Relaxed surfaces of Ti4Mg3N7 (R3)

Miller indices refer to the conventional cell with roughly a = 8.0 Å, c = 7.4 Å. A slab's termination, or an adsorbate's site, needn't be the most stable one. Unless it was free, the lattice is the bulk crystal's, which may come from another functional.

A (3-2-12) slab (15 Mg, 35 N and 20 Ti atoms), relaxed in r2SCAN with the first 14 atoms held:
70
Lattice="6.7321 0 0 -1.3386 9.4191 0 0 0 23.3428" pbc="T T F"
Ti 4.703 0.673 11.63
N 2.726 1.39 11.606
N 4.044 5.383 11.611
Mg 0.687 8.75 11.649
N 6.679 0.035 11.72
Ti 0.636 2.021 11.665
N 5.37 2.637 11.669
Ti 3.385 3.372 11.681
N 1.38 3.962 11.684
Mg 6.063 4.69 11.673
Mg 2.009 6.066 11.674
N -0.049 6.747 11.669
Ti 4.704 7.365 11.658
N 2.786 8.117 11.736
Mg 0.648 2 7.347
N 5.378 2.739 7.323
Mg 3.348 3.372 7.337
N 1.266 4.081 7.434
N 4.136 5.458 7.428
Mg 2.024 6.095 7.357
N 2.73 8.171 7.352
N 5.384 9.35 7.365
N 2.742 1.248 7.456
Ti 6.003 4.578 7.493
N -0.046 6.813 7.468
Ti 4.681 0.619 7.563
Ti 4.747 7.392 7.571
Ti 0.643 8.762 7.567
Ti 1.356 4.04 9.43
N -0.657 4.733 9.445
N 4.675 0.688 9.51
Ti 2.649 1.435 9.538
Mg 5.397 2.691 9.516
N 2.009 6.013 9.544
N 4.737 7.343 9.522
N 0.668 8.738 9.47
Mg -0.003 0.031 9.559
N 0.757 2.061 9.601
N 3.305 3.387 9.571
Ti 3.952 5.363 9.552
Ti 0.048 6.691 9.58
Mg 2.686 8.052 9.565
N 0.697 2.038 13.738
N 4.753 7.447 13.741
N 4.734 0.614 13.837
Mg 2.683 1.316 13.809
Mg 5.392 2.689 13.789
N 3.326 3.376 13.816
Ti 1.334 3.948 13.763
Mg 4.059 5.393 13.771
Ti -0.021 6.802 13.775
Ti 2.7 8.072 13.797
N 0.655 8.706 13.803
N -0.607 4.746 13.879
N 1.999 6.083 13.865
Ti -1.279 9.409 13.862
Ti 4.698 0.662 15.798
Ti 3.424 3.325 15.788
Ti 6.041 4.725 15.785
Ti 2.036 6.038 15.787
N 6.65 0.052 15.881
N 1.362 4.108 15.862
N 0.055 6.619 15.904
N 2.702 8.075 15.867
N 2.834 1.424 16.037
Mg 0.689 2.037 15.97
N 5.328 2.751 15.961
N 4.031 5.317 15.986
Mg 4.724 7.387 15.977
Mg 0.678 8.779 15.988
